Relaxed surfaces of InPd8B (P3m1)

Miller indices refer to the conventional cell with roughly a = 5.7 Å, c = 20.9 Å. A slab's termination, or an adsorbate's site, needn't be the most stable one. Unless it was free, the lattice is the bulk crystal's, which may come from another functional.

A (0001) slab (4 B, 4 In and 32 Pd atoms), relaxed in r2SCAN with the first 22 atoms held:
40
Lattice="5.7008 0 0 -2.8504 4.937 0 0 0 32.9441" pbc="T T F"
Pd 1.441 0.832 11.859
Pd 4.26 0.832 11.859
Pd 0 3.291 11.876
Pd 2.85 3.273 11.859
Pd 0 1.6 14.1
Pd 2.85 1.646 14.132
Pd -1.465 4.137 14.1
Pd 1.465 4.137 14.1
B 0 3.291 15.25
Pd 0 0 16.419
Pd 2.85 0.037 16.441
Pd 1.457 2.45 16.441
Pd 4.243 2.45 16.441
Pd 1.456 0.841 18.697
Pd 4.245 0.841 18.697
Pd 0 3.291 18.693
Pd 2.85 3.256 18.697
B 0 0 19.844
Pd 2.85 1.646 21.018
Pd 0 1.692 21.05
Pd -1.385 4.091 21.05
Pd 1.385 4.091 21.05
In 2.85 1.646 7.147
Pd 0 1.601 7.228
Pd -1.464 4.137 7.228
Pd 1.464 4.137 7.228
B 0 3.291 8.397
In 0 0 9.635
Pd 2.85 0.032 9.597
Pd 1.453 2.452 9.597
Pd 4.248 2.452 9.597
In 0 0 23.329
Pd -1.402 2.482 23.336
Pd 1.402 2.482 23.336
Pd 0 4.911 23.336
B 2.85 1.646 24.56
Pd 1.387 0.801 25.724
Pd 4.314 0.801 25.724
Pd 2.85 3.335 25.724
In 0 3.291 25.794

A (10-11) slab (12 B, 12 In and 96 Pd atoms), relaxed in r2SCAN with the first 48 atoms held:
120
Lattice="5.7008 0 0 2.8504 21.5069 0 0 0 28.4955" pbc="T T F"
Pd 2.85 6.021 11.445
Pd 5.701 5.98 11.482
Pd 1.441 3.622 11.715
Pd 4.26 3.622 11.715
Pd 2.85 1.226 11.975
In 5.701 1.291 12.02
Pd 4.248 20.189 12.234
Pd 7.153 20.189 12.234
Pd 2.85 17.737 12.486
In 5.701 17.689 12.506
Pd 4.298 15.186 12.748
Pd 7.103 15.186 12.748
Pd 2.85 12.723 13.026
Pd 5.701 12.766 12.988
Pd 1.456 10.28 13.276
Pd 4.245 10.28 13.276
B 5.701 21.205 13.335
Pd 2.85 7.9 13.541
Pd 5.701 7.869 13.572
Pd 1.386 5.429 13.818
Pd 4.315 5.429 13.818
B 2.85 16.152 13.834
Pd 5.701 3.049 14.145
Pd 2.85 3.07 14.13
Pd 1.4 0.649 14.42
Pd 4.301 0.649 14.42
B 5.701 11.203 14.358
Pd 5.701 19.612 14.683
In 2.85 19.665 14.663
B 2.85 6.354 14.905
Pd 4.302 17.16 14.933
Pd 7.1 17.16 14.933
Pd 2.85 14.61 15.188
In 5.701 14.563 15.15
Pd 4.236 12.183 15.458
Pd 7.166 12.183 15.458
Pd 2.85 9.705 15.695
Pd 5.701 9.701 15.731
Pd 1.393 7.32 15.998
Pd 4.308 7.32 15.998
Pd 2.85 4.847 16.287
Pd 5.701 4.888 16.25
Pd 1.409 2.489 16.52
Pd 4.292 2.489 16.52
Pd 5.701 0.092 16.78
In 2.85 0.158 16.825
Pd 4.303 19.056 17.039
Pd 7.099 19.056 17.039
In 2.85 2.311 7.28
Pd 5.701 2.424 7.274
Pd 4.303 21.297 7.426
Pd 7.098 21.297 7.426
In 2.85 18.823 7.581
Pd 5.701 18.883 7.672
Pd 4.245 16.332 7.916
Pd 7.157 16.332 7.916
Pd 2.85 13.902 8.158
Pd 5.701 13.902 8.295
B 5.701 0.819 8.468
Pd 4.313 11.425 8.482
Pd 7.089 11.425 8.482
Pd 5.701 9.033 8.742
Pd 2.85 9.018 8.855
Pd 1.47 6.562 9.008
Pd 4.23 6.562 9.008
B 5.701 17.281 8.969
Pd 2.85 4.166 9.313
Pd 5.701 4.234 9.352
B 2.85 12.35 9.529
Pd 1.433 1.791 9.636
Pd 4.268 1.791 9.636
In 5.701 20.792 9.822
Pd 2.85 20.758 9.874
B 5.701 7.485 10.074
Pd 4.247 18.293 10.115
Pd 7.155 18.293 10.115
In 2.85 15.701 10.288
Pd 5.701 15.769 10.388
Pd 4.31 13.326 10.666
Pd 7.092 13.326 10.666
Pd 5.701 10.84 10.895
Pd 2.85 10.854 10.94
Pd 1.449 8.448 11.21
Pd 4.252 8.448 11.21
Pd 5.701 16.602 17.299
In 2.85 16.547 17.364
Pd 4.264 14.062 17.553
Pd 7.138 14.062 17.553
Pd 5.701 11.604 17.833
Pd 2.85 11.672 17.806
Pd 1.406 9.187 18.062
Pd 4.295 9.187 18.062
B 2.85 20.076 18.204
Pd 5.701 6.815 18.326
Pd 2.85 6.78 18.37
Pd 1.449 4.349 18.589
Pd 4.251 4.349 18.589
B 5.701 15.037 18.701
Pd 2.85 1.933 18.819
Pd 5.701 1.953 18.83
B 2.85 10.104 19.188
Pd 4.314 20.987 19.278
Pd 7.087 20.987 19.278
Pd 2.85 18.443 19.479
In 5.701 18.515 19.579
B 5.701 5.296 19.718
Pd 4.246 16.021 19.766
Pd 7.156 16.021 19.766
Pd 5.701 13.467 19.984
In 2.85 13.496 20.06
Pd 4.307 11.089 20.267
Pd 7.094 11.089 20.267
Pd 5.701 8.649 20.428
Pd 2.85 8.627 20.555
Pd 1.454 6.27 20.792
Pd 4.247 6.27 20.792
Pd 2.85 3.866 20.923
Pd 1.447 1.534 21.08
Pd 4.254 1.534 21.08
Pd 5.701 3.825 21.083

A (10-12) slab (12 B, 12 In and 96 Pd atoms), relaxed in r2SCAN with the first 44 atoms held:
120
Lattice="5.7008 0 0 0 23.1445 0 0 0 27.516" pbc="T T F"
Pd 1.45 0.074 11.416
Pd 4.251 0.074 11.416
Pd 0 2.502 11.635
Pd 2.85 2.479 11.645
Pd 1.465 4.874 11.819
Pd 4.236 4.874 11.819
Pd 0 7.349 12.061
Pd 2.85 7.313 12.085
Pd 1.394 9.732 12.297
Pd 4.307 9.732 12.297
Pd 2.85 12.223 12.531
Pd 0 12.174 12.559
Pd 1.448 14.641 12.798
Pd 4.253 14.641 12.798
B 0 5.553 13.075
In 2.85 17.139 13.081
Pd 0 17.191 13.072
Pd 1.398 19.642 13.334
Pd 4.303 19.642 13.334
B 2.85 10.41 13.546
Pd 2.85 22.183 13.609
In 0 22.238 13.667
Pd 1.441 1.437 13.852
Pd 4.26 1.437 13.852
Pd 0 3.792 14.114
Pd 2.85 3.84 14.086
B 0 15.36 14.061
Pd 1.457 6.272 14.344
Pd 4.243 6.272 14.344
Pd 0 8.667 14.544
Pd 2.85 8.656 14.578
B 2.85 20.407 14.623
Pd 1.385 11.141 14.826
Pd 4.316 11.141 14.826
In 2.85 13.533 15.019
Pd 0 13.571 15.066
Pd 1.452 16.118 15.346
Pd 4.249 16.118 15.346
In 0 18.625 15.601
Pd 2.85 18.568 15.61
Pd 1.4 21.112 15.881
Pd 4.301 21.112 15.881
Pd 0 0.372 16.11
Pd 2.85 0.395 16.1
Pd 0 4.622 7.424
Pd 2.85 4.637 7.404
Pd 1.379 7.015 7.391
Pd 4.322 7.015 7.391
Pd 2.85 9.475 7.605
Pd 0 9.456 7.709
Pd 1.464 11.871 7.843
Pd 4.237 11.871 7.843
Pd 0 14.359 8.045
Pd 2.85 14.331 8.175
Pd 1.393 16.785 8.314
Pd 4.308 16.785 8.314
In 0 19.308 8.51
B 2.85 7.693 8.61
Pd 2.85 19.333 8.609
Pd 1.458 21.759 8.857
Pd 4.243 21.759 8.857
Pd 0 1.147 9.111
In 2.85 1.142 9.059
B 0 12.555 9.062
Pd 1.433 3.452 9.43
Pd 4.268 3.452 9.43
B 2.85 17.493 9.539
Pd 0 5.946 9.691
Pd 2.85 5.927 9.701
Pd 1.396 8.4 9.904
Pd 4.305 8.4 9.904
Pd 0 10.803 10.137
Pd 2.85 10.798 10.083
B 0 22.537 10.098
Pd 1.46 13.27 10.376
Pd 4.241 13.27 10.376
In 0 15.672 10.502
Pd 2.85 15.716 10.613
Pd 1.397 18.24 10.871
Pd 4.304 18.24 10.871
Pd 0 20.697 11.143
In 2.85 20.751 11.095
Pd 1.395 2.777 16.268
Pd 4.306 2.777 16.268
Pd 0 5.211 16.544
Pd 2.85 5.24 16.515
Pd 1.45 7.634 16.743
Pd 4.25 7.634 16.743
Pd 0 10.117 17.012
Pd 2.85 10.051 17.024
Pd 1.41 12.508 17.259
Pd 4.29 12.508 17.259
Pd 2.85 15.043 17.542
B 2.85 3.439 17.568
In 0 14.974 17.573
Pd 1.463 17.515 17.77
Pd 4.237 17.515 17.77
B 0 8.289 18.03
Pd 0 20.082 18.138
In 2.85 20.234 18.305
Pd 1.402 22.532 18.26
Pd 4.299 22.532 18.26
Pd 0 1.785 18.484
Pd 2.85 1.704 18.612
B 2.85 13.203 18.581
Pd 1.397 4.186 18.802
Pd 4.304 4.186 18.802
Pd 2.85 6.59 18.942
Pd 0 6.548 19.045
B 0 18.227 19.058
Pd 1.459 9.013 19.294
Pd 4.242 9.013 19.294
Pd 2.85 11.398 19.509
In 0 11.396 19.593
Pd 1.388 13.921 19.827
Pd 4.313 13.921 19.827
Pd 0 16.344 20.004
In 2.85 16.324 20.173
Pd 1.487 18.787 20.296
Pd 4.214 18.787 20.296

A (10-10) slab (12 B, 12 In and 96 Pd atoms), relaxed in r2SCAN with the first 59 atoms held:
120
Lattice="5.7008 0 0 0 20.9326 0 0 0 30.8006" pbc="T T F"
Pd 1.45 3.581 12.134
Pd 4.251 3.581 12.134
Pd 1.457 10.436 12.139
Pd 4.243 10.436 12.139
Pd 1.403 17.346 12.107
Pd 4.298 17.346 12.107
In 2.85 1.213 12.943
Pd 2.85 8.127 12.943
Pd 0 15.046 12.897
Pd 2.85 15.013 12.943
B 2.85 18.535 12.943
Pd 0 1.165 12.975
Pd 0 8.096 12.989
Pd 1.456 12.693 13.748
Pd 4.245 12.693 13.748
Pd 1.441 5.854 13.756
Pd 4.26 5.854 13.756
Pd 1.399 19.769 13.781
Pd 4.302 19.769 13.781
Pd 2.85 3.581 14.56
In 0 3.656 14.589
Pd 0 10.414 14.589
Pd 2.85 10.436 14.551
B 0 13.839 14.589
In 0 17.292 14.589
Pd 2.85 17.346 14.615
Pd 1.398 1.165 15.396
Pd 4.303 1.165 15.396
Pd 1.386 8.096 15.389
Pd 4.315 8.096 15.389
Pd 1.465 15.046 15.434
Pd 4.236 15.046 15.434
B 2.85 2.407 16.234
Pd 2.85 5.871 16.234
B 2.85 9.245 16.234
Pd 2.85 12.688 16.234
In 2.85 19.726 16.234
Pd 0 19.769 16.204
Pd 0 5.854 16.253
Pd 0 12.693 16.27
Pd 1.448 17.346 17.044
Pd 4.253 17.346 17.044
Pd 1.4 3.581 17.071
Pd 4.301 3.581 17.071
Pd 1.393 10.436 17.076
Pd 4.308 10.436 17.076
Pd 2.85 15.046 17.834
In 0 1.213 17.88
Pd 2.85 1.165 17.912
Pd 0 8.127 17.88
Pd 2.85 8.096 17.926
Pd 0 15.013 17.88
B 0 18.535 17.88
Pd 1.409 5.854 18.694
Pd 4.292 5.854 18.694
Pd 1.394 12.693 18.685
Pd 4.307 12.693 18.685
Pd 1.452 19.769 18.718
Pd 4.249 19.769 18.718
Pd 1.41 17.243 7.318
Pd 4.291 17.243 7.318
Pd 2.85 14.935 7.935
B 0 18.55 7.994
Pd 0 14.94 8.106
Pd 1.395 12.635 8.833
Pd 4.306 12.635 8.833
Pd 1.453 19.696 8.869
Pd 4.248 19.696 8.869
Pd 0 10.39 9.607
B 2.85 13.807 9.632
In 2.85 17.293 9.634
In 2.85 3.593 9.716
Pd 0 3.667 9.695
Pd 2.85 10.406 9.729
Pd 0 17.316 9.72
Pd 1.462 1.161 10.39
Pd 4.239 1.161 10.39
Pd 1.468 8.074 10.45
Pd 4.233 8.074 10.45
Pd 1.402 15.034 10.516
Pd 4.299 15.034 10.516
B 0 2.364 11.22
In 0 19.754 11.231
Pd 2.85 5.828 11.306
Pd 0 5.893 11.32
B 0 9.229 11.277
Pd 0 12.677 11.3
Pd 2.85 19.808 11.288
Pd 2.85 12.704 11.354
Pd 0 3.569 19.521
In 2.85 3.62 19.546
Pd 2.85 10.441 19.518
Pd 0 10.454 19.465
B 2.85 13.853 19.548
Pd 0 17.406 19.629
In 2.85 17.319 19.685
Pd 1.445 1.202 20.316
Pd 4.255 1.202 20.316
Pd 1.451 8.136 20.285
Pd 4.249 8.136 20.285
Pd 1.381 15.068 20.354
Pd 4.32 15.068 20.354
Pd 2.85 5.837 21.056
Pd 0 5.88 21.066
Pd 0 12.729 21.111
Pd 2.85 19.839 21.118
B 0 9.311 21.175
Pd 2.85 12.756 21.229
In 0 19.705 21.164
B 0 2.45 21.263
Pd 1.455 10.512 21.991
Pd 4.246 10.512 21.991
Pd 1.45 3.598 22.093
Pd 4.25 3.598 22.093
Pd 0 1.02 22.733
In 2.85 1.281 22.735
Pd 2.85 8.215 22.666
Pd 0 8.211 22.847
Pd 1.449 5.994 23.36
Pd 4.252 5.994 23.36
